Relaxed point defects in Ba2CaO3 (P-3m1)

Each is one defect in a periodic cell, named by the atoms that it adds and removes. Nearby atoms may have rearranged, and its site needn't be the most stable one. Unless it was free, the lattice is the bulk crystal's, which may come from another functional.

One interstitial He atom (Ba18Ca9HeO27), relaxed in r2SCAN with the lattice free:
55
Lattice="-5.6017 -9.7024 0 0 19.4047 0 0 -6.4682 -9.2926" pbc="T T T"
Ca -5.6 -9.7 -9.283
Ca -3.745 -6.487 -9.283
Ca -5.6 -3.243 -9.275
Ca -1.867 -3.245 -9.278
Ca -3.736 -0.013 -9.275
Ca -5.6 3.221 -9.278
Ca -1.854 3.215 -9.283
Ca -3.732 6.457 -9.278
Ca -1.863 9.689 -9.275
O -5.6 -11.889 -7.97
O -3.741 -8.631 -7.982
O -5.6 -5.411 -7.982
O -1.85 -5.393 -7.97
O -3.736 -2.166 -7.968
O -5.6 1.063 -7.968
O -1.858 1.071 -7.982
O -3.749 4.31 -7.97
O -1.863 7.536 -7.968
Ba -5.6 -14.026 -6.384
Ba -3.733 -10.791 -6.296
Ba -5.6 -7.558 -6.304
Ba -1.867 -7.558 -6.296
Ba -3.734 -4.325 -6.296
Ba -5.6 -1.09 -6.299
Ba -1.865 -1.088 -6.296
Ba -3.732 2.144 -6.296
Ba -1.865 5.377 -6.296
O -1.946 -3.199 -4.673
O -5.6 3.129 -4.673
O -3.652 6.503 -4.673
O -5.6 -9.705 -4.624
O -3.741 -6.484 -4.624
O -5.6 -3.25 -4.633
O -3.729 -0.01 -4.633
O -1.858 3.218 -4.624
O -1.869 9.693 -4.633
He -5.6 5.379 -3.926
Ba -5.6 -5.399 -2.968
Ba -3.732 -2.168 -2.981
Ba -5.6 1.068 -2.981
Ba -1.868 1.065 -2.968
Ba -1.867 7.534 -2.981
Ba -3.731 10.767 -2.968
Ba -3.681 4.27 -2.926
Ba -5.6 7.595 -2.926
Ba -1.918 13.973 -2.926
O -5.6 -7.558 -1.311
O -3.729 -4.335 -1.305
O -5.6 -1.09 -1.301
O -1.854 -1.088 -1.305
O -3.725 2.154 -1.305
O -5.6 5.379 -1.305
O -1.87 5.367 -1.305
O -3.745 8.615 -1.305
O -1.874 11.856 -1.305

One interstitial Al atom (AlBa24Ca12O36), relaxed in r2SCAN with the lattice free:
73
Lattice="0 0 9.3459 11.2055 6.4695 0 -11.2055 6.4695 0" pbc="T T T"
Al 0.002 2.153 0.61
O -1.458 1.31 1.187
O 1.461 1.31 1.187
O 0.002 3.839 1.187
O -7.497 4.346 1.285
O 7.5 4.346 1.285
O -3.81 4.354 1.314
O 3.813 4.354 1.314
O -1.848 7.502 1.285
O 1.851 7.502 1.285
O -5.647 7.55 1.285
O 5.65 7.55 1.285
O 0.002 10.691 1.314
Ba -3.716 2.155 3.023
Ba 3.719 2.155 3.023
Ba -9.347 5.402 3.023
Ba -5.621 5.4 2.986
Ba -1.859 5.372 3.023
Ba 1.862 5.372 3.023
Ba 5.625 5.4 2.986
Ba 9.35 5.402 3.023
Ba -3.734 8.623 2.982
Ba 0.002 8.599 2.986
Ba 3.737 8.623 2.982
Ba 0.002 2.153 3.561
O -3.682 6.459 4.59
O 3.686 6.459 4.59
O -5.633 9.66 4.59
O -1.885 9.749 4.59
O 1.888 9.749 4.59
O 5.636 9.66 4.59
O 0.002 6.4 4.678
O -7.526 6.499 4.678
O 7.53 6.499 4.678
O -1.905 3.254 4.801
O 1.908 3.254 4.801
O 0.002 12.89 4.801
Ba -3.81 4.354 6.246
Ba 3.814 4.354 6.246
Ba 0.002 10.69 6.246
Ba -1.88 7.546 6.289
Ba 1.883 7.546 6.289
Ba -5.593 7.556 6.289
Ba 5.596 7.556 6.289
Ba -3.728 10.766 6.289
Ba 3.731 10.766 6.289
Ba 0.002 4.367 6.48
Ba -9.286 7.516 6.48
Ba 9.29 7.516 6.48
O -3.808 2.206 8.043
O 3.811 2.206 8.043
O -5.646 5.414 8.033
O -1.949 5.426 8.043
O 1.952 5.426 8.043
O 5.649 5.414 8.033
O -3.734 8.623 8.045
O 0.002 8.571 8.033
O 3.737 8.623 8.045
O -1.858 11.766 8.043
O 1.861 11.766 8.043
O 0.002 2.153 8.192
Ca -2.314 3.49 9.255
Ca 2.317 3.49 9.255
Ca -7.322 6.381 9.294
Ca 7.325 6.381 9.294
Ca -3.769 6.544 9.326
Ca 3.772 6.544 9.326
Ca 0.002 6.636 9.294
Ca -1.916 9.631 9.326
Ca 1.919 9.631 9.326
Ca -5.516 9.693 9.326
Ca 5.519 9.693 9.326
Ca 0.002 12.418 9.255

One interstitial Ni atom (Ba24Ca12NiO36), relaxed in r2SCAN with the lattice free:
73
Lattice="0.1251 0.02 9.271 0.2279 12.8606 0.0282 -11.4079 6.2294 -0.1398" pbc="T T T"
Ca -9.28 16.069 -0.056
Ca -7.411 6.436 0.021
Ca -5.378 9.567 0
Ca -10.923 12.776 -0.031
Ca -7.357 12.796 -0.042
Ca -8.806 9.629 0.099
O -7.617 4.193 1.183
O -5.54 7.398 1.232
O -10.84 10.617 1.211
O -9.284 13.839 1.227
O -1.918 13.755 1.242
O -11.116 17.074 1.237
O -3.806 4.245 1.263
O -3.606 10.586 1.252
O -7.219 10.675 1.315
O -5.507 13.869 1.257
O -8.984 7.516 1.417
O -1.529 7.528 1.391
Ba -1.716 5.275 2.786
Ba -11.22 8.376 2.786
Ba -9.441 5.293 2.871
Ba -5.66 5.274 2.885
Ba -3.58 8.45 2.935
Ba -1.684 11.72 2.929
Ba -11.172 14.852 2.892
Ba -7.394 14.894 2.918
Ba -3.562 14.932 2.9
Ba -9.288 11.664 3.028
Ba -5.441 11.715 2.952
Ba -7.367 8.508 3.102
O -3.664 6.283 4.449
O -1.735 3.201 4.538
O -11.198 12.672 4.542
O -5.54 15.959 4.507
O -9.431 9.47 4.593
O -1.731 9.561 4.604
O -7.375 12.694 4.57
O -3.559 12.838 4.597
O 0.257 12.854 4.619
O -9.206 15.967 4.56
O -7.5 6.389 4.688
O -5.396 9.576 4.657
Ba -3.795 4.167 6.035
Ba -1.644 13.873 6.137
Ba -7.582 4.224 6.204
Ba -3.54 10.641 6.248
Ba -9.25 13.814 6.237
Ba -5.492 13.821 6.213
Ba -5.502 7.4 6.254
Ba -1.72 7.381 6.267
Ba -7.37 10.605 6.267
Ba 0.237 10.683 6.274
Ba 0.061 4.298 6.351
Ba -9.445 7.401 6.355
O -2.177 5.157 7.719
O -3.715 14.857 7.85
O -9.406 18.005 7.771
O -0.323 2.055 7.928
O -5.623 5.274 7.901
O -7.362 8.424 7.869
O 0.183 8.461 7.927
O -5.429 11.663 7.907
O -1.651 11.694 7.937
O -9.021 11.775 7.923
O -7.329 14.946 7.913
O -3.546 8.48 7.953
Ca -2.356 3.046 9.036
Ca -3.751 6.239 9.117
Ni -11.222 9.458 9.135
Ca -1.656 9.463 9.221
Ca -3.578 12.74 9.207
Ca -0.013 12.756 9.196
Ca -5.554 15.968 9.167

One interstitial C atom (Ba24CCa12O36, net moment 2 μB), relaxed in r2SCAN with the lattice free:
73
Lattice="0.0957 0.0553 9.3107 0.1682 12.9237 0.078 -11.2789 6.3162 -0.0777" pbc="T T T"
Ca -3.572 6.383 0.012
Ca -5.493 9.648 0.042
Ca -11.135 12.767 -0.037
Ca -7.357 12.945 0.013
Ca -7.127 6.427 0.079
Ca -9.099 9.849 0.081
C -9.713 7.214 0.744
O -3.671 4.261 1.276
O -7.331 4.362 1.334
O -5.461 7.476 1.303
O -1.765 7.475 1.304
O -10.987 10.706 1.337
O -3.665 10.704 1.325
O 0.033 10.675 1.277
O -7.358 10.767 1.303
O -9.257 13.917 1.272
O -1.843 13.92 1.275
O -5.514 13.965 1.304
O -8.799 7.743 1.5
Ba -3.729 2.126 2.897
Ba -11.128 14.939 2.901
Ba -9.314 5.311 2.971
Ba -5.508 5.348 3.029
Ba -1.731 5.346 2.957
Ba -11.162 8.511 2.971
Ba -3.593 8.574 2.993
Ba -9.226 11.786 3.033
Ba -5.474 11.832 2.993
Ba -1.703 11.837 2.957
Ba -7.341 15.057 2.959
Ba -7.253 8.633 3.282
O -1.808 3.201 4.552
O -1.769 9.648 4.588
O -3.631 12.874 4.588
O 0.196 12.933 4.647
O -9.236 16.064 4.553
O -7.449 6.409 4.663
O -3.623 6.435 4.673
O 0.127 6.474 4.672
O -9.28 9.575 4.662
O -5.436 9.683 4.748
O -7.342 12.877 4.675
O -5.44 16.101 4.665
Ba 0.115 10.755 6.241
Ba -1.732 13.951 6.238
Ba -3.647 4.274 6.279
Ba -1.713 7.515 6.311
Ba -11.155 10.622 6.297
Ba -3.593 10.745 6.312
Ba -9.226 13.936 6.282
Ba -5.451 13.989 6.309
Ba -5.462 7.498 6.383
Ba -7.34 10.752 6.384
Ba -7.314 17.185 6.372
Ba -9.346 7.427 6.544
O -0.252 2.108 7.74
O -9.402 17.96 7.738
O -5.542 5.348 7.956
O -1.793 5.36 7.956
O -7.322 8.594 8.008
O -3.584 8.585 7.992
O 0.163 8.584 8.016
O -9.244 11.756 7.957
O -5.461 11.835 7.991
O -1.791 11.786 7.985
O -7.35 15.001 7.962
O -3.589 15.078 8.016
Ca -1.876 3.098 9.191
Ca -0.088 12.773 9.241
Ca -9.357 16.061 9.195
Ca -5.528 3.254 9.268
Ca -1.728 9.647 9.299
Ca -3.612 12.91 9.298

One interstitial B atom (BBa24Ca12O36), relaxed in r2SCAN with the lattice free:
73
Lattice="0 0.0309 9.3067 11.155 6.5073 0.0218 -11.1549 6.5074 0.0218" pbc="T T T"
Ca -2.022 3.552 0.041
Ca 2.025 3.552 0.041
Ca -3.743 6.558 0.044
Ca 3.746 6.558 0.044
Ca 0.002 6.558 0.063
Ca -1.945 9.62 0.054
Ca 1.948 9.62 0.054
Ca -5.612 9.719 0.058
Ca 5.615 9.719 0.058
B 0.002 1.737 0.336
O -1.198 1.349 0.929
O 1.201 1.349 0.929
O -7.444 4.38 1.346
O 7.448 4.38 1.346
O -5.653 7.568 1.337
O -1.898 7.58 1.347
O 1.901 7.58 1.347
O 5.656 7.568 1.337
O -3.732 4.351 1.372
O 0.002 4.442 1.378
O 3.735 4.351 1.372
O 0.002 10.706 1.431
Ba -5.585 5.445 3.039
Ba 5.588 5.445 3.039
Ba 0.002 8.635 3.041
Ba -3.739 8.689 3.038
Ba 3.743 8.689 3.038
Ba -3.712 2.199 3.089
Ba 3.715 2.199 3.089
Ba -1.865 5.466 3.069
Ba 1.868 5.466 3.069
Ba -1.851 11.928 3.111
Ba 1.854 11.928 3.111
Ba 0.002 2.276 3.298
O -5.498 3.222 4.618
O -5.653 9.729 4.64
O -1.881 9.844 4.625
O 1.884 9.844 4.625
O 0.002 0.037 4.728
O -7.522 6.548 4.737
O 7.525 6.548 4.737
O -3.734 6.558 4.704
O 3.737 6.558 4.704
O -1.863 3.25 4.771
O 1.866 3.25 4.771
O 0.002 6.473 4.776
Ba -3.743 4.39 6.326
Ba 3.746 4.39 6.326
Ba -5.583 7.621 6.343
Ba 5.586 7.621 6.343
Ba 0.002 10.782 6.269
Ba 0.002 4.42 6.401
Ba -1.87 7.626 6.355
Ba 1.873 7.626 6.355
Ba -3.735 10.836 6.351
Ba 3.738 10.836 6.351
Ba -9.266 7.593 6.461
Ba 9.269 7.593 6.461
O -1.893 5.501 8.045
O 1.896 5.501 8.045
O -3.706 2.256 8.066
O 3.709 2.256 8.066
O -5.588 5.453 8.052
O 5.592 5.453 8.052
O -3.749 8.689 8.085
O 0.002 8.69 8.066
O 3.752 8.689 8.085
O -1.869 11.835 8.069
O 1.872 11.835 8.069
O 0.002 2.364 8.386
Ca -7.267 6.397 9.29
Ca 7.27 6.397 9.29
Ca 0.002 12.329 9.27

One interstitial Co atom (Ba24Ca12CoO36, net moment 1.8 μB), relaxed in r2SCAN with the lattice free:
73
Lattice="-0.0329 -0.0836 9.2932 11.1322 6.7224 -0.0987 -11.0486 6.5793 -0.0188" pbc="T T T"
Ca 1.935 9.888 -0.053
Co 0.945 1.676 -0.002
Ca -5.412 3.25 0.017
Ca 7.468 6.559 0.009
Ca -3.746 6.682 -0.039
Ca -1.879 9.762 -0.019
Ca -7.355 6.274 0.064
Ca -0.164 12.65 0.057
O 0.065 4.655 1.234
O -1.848 7.727 1.244
O 1.946 7.766 1.246
O 5.654 7.807 1.212
O -3.652 10.995 1.235
O 3.798 11.056 1.233
O -3.608 4.352 1.313
O 3.799 4.516 1.288
O -9.286 7.353 1.278
O -5.559 7.529 1.335
O 0.028 10.831 1.311
O 9.255 7.385 1.383
Ba -1.821 5.537 2.929
Ba 1.895 5.573 2.923
Ba 5.61 5.583 2.914
Ba -7.369 8.778 2.855
Ba -3.705 8.788 2.943
Ba 7.507 8.844 2.882
Ba 3.784 8.88 2.919
Ba -0.041 2.142 2.993
Ba -5.497 5.442 3.021
Ba 0.044 8.781 2.952
Ba 1.913 12.103 3.009
Ba -1.8 12.042 3.075
O 5.494 3.336 4.506
O 3.769 6.744 4.53
O -1.803 3.277 4.63
O 1.838 3.251 4.575
O -7.389 6.571 4.641
O -3.691 6.634 4.612
O 0.058 6.592 4.611
O -1.828 9.826 4.642
O 5.632 9.937 4.56
O 1.882 9.978 4.562
O 0.019 0.018 4.715
O 7.495 6.655 4.686
Ba 3.741 4.528 6.098
Ba 0.027 4.468 6.164
Ba 1.897 7.79 6.22
Ba 5.645 7.782 6.23
Ba 0.045 10.997 6.25
Ba 3.762 11.033 6.243
Ba 1.898 1.127 6.297
Ba -3.694 4.406 6.251
Ba -5.567 7.727 6.29
Ba -1.843 7.69 6.253
Ba -3.669 10.988 6.258
Ba -1.823 1.07 6.416
O 3.734 2.606 7.809
O -3.632 2.319 7.936
O -1.858 5.514 7.939
O 5.592 5.575 7.937
O 1.912 5.739 7.862
O -0.006 8.804 7.927
O 3.789 8.844 7.928
O 1.876 11.915 7.939
O -1.859 12.054 7.885
O 0.094 2.495 7.994
O -5.584 5.496 7.959
O -3.714 8.764 7.961
Ca 2.104 3.92 9.115
Ca 5.521 3.433 9.183
Ca -1.837 3.575 9.208
Ca 0.006 6.682 9.225
Ca 3.82 6.809 9.191
